Relaxed crystal structures

SrMgF4 (Cmc21), relaxed in PBEsol:
{"group": "Cmc2_1", "cell": {"a": 3.929, "b": 14.48, "c": 5.605}, "sites": [["Sr", "4a", 0.5, 0.3402, 0.445], ["Mg", "4a", 0, 0.4161, 0.0007], ["F", "4a", 0, 0.3386, 0.714], ["F", "4a", 0, 0.2978, 0.1929], ["F", "4a", 0, 0.4648, 0.3394], ["F", "4a", 0.5, 0.4142, 0.0255]]}

CaMgF4 (Cmc21), relaxed in r2SCAN:
{"group": "Cmc2_1", "cell": {"a": 3.823, "b": 14.434, "c": 5.363}, "sites": [["Ca", "4a", 0.5, 0.3302, 0.432], ["Mg", "4a", 0, 0.4156, -0.0067], ["F", "4a", 0, 0.3353, 0.6972], ["F", "4a", 0, 0.2946, 0.1948], ["F", "4a", 0, 0.4637, 0.3408], ["F", "4a", 0.5, 0.4048, 0.0258]]}

NaGaF4 (Cmc21), relaxed in r2SCAN:
{"group": "Cmc2_1", "cell": {"a": 3.793, "b": 15.088, "c": 5.323}, "sites": [["Na", "4a", 0.5, 0.3101, 0.44], ["Ga", "4a", 0, 0.4126, -0.0273], ["F", "4a", 0, 0.3394, 0.696], ["F", "4a", 0, 0.314, 0.1828], ["F", "4a", 0, 0.483, 0.2758], ["F", "4a", 0.5, 0.4165, -0.0134]]}

BaCaF4 (Cmc21), relaxed in r2SCAN:
{"group": "Cmc2_1", "cell": {"a": 4.383, "b": 16.138, "c": 5.976}, "sites": [["Ba", "4a", 0.5, 0.3296, 0.435], ["Ca", "4a", 0, 0.4164, -0.013], ["F", "4a", 0, 0.3242, 0.7067], ["F", "4a", 0, 0.2977, 0.1948], ["F", "4a", 0, 0.4554, 0.3539], ["F", "4a", 0.5, 0.406, 0.0161]]}

MgCdF4 (Cmc21), relaxed in r2SCAN:
{"group": "Cmc2_1", "cell": {"a": 3.776, "b": 14.655, "c": 5.298}, "sites": [["Cd", "4a", 0.5, 0.3288, 0.432], ["Mg", "4a", 0, 0.4164, -0.0071], ["F", "4a", 0, 0.3389, 0.6874], ["F", "4a", 0, 0.2929, 0.1958], ["F", "4a", 0, 0.4657, 0.3374], ["F", "4a", 0.5, 0.3996, 0.0321]]}
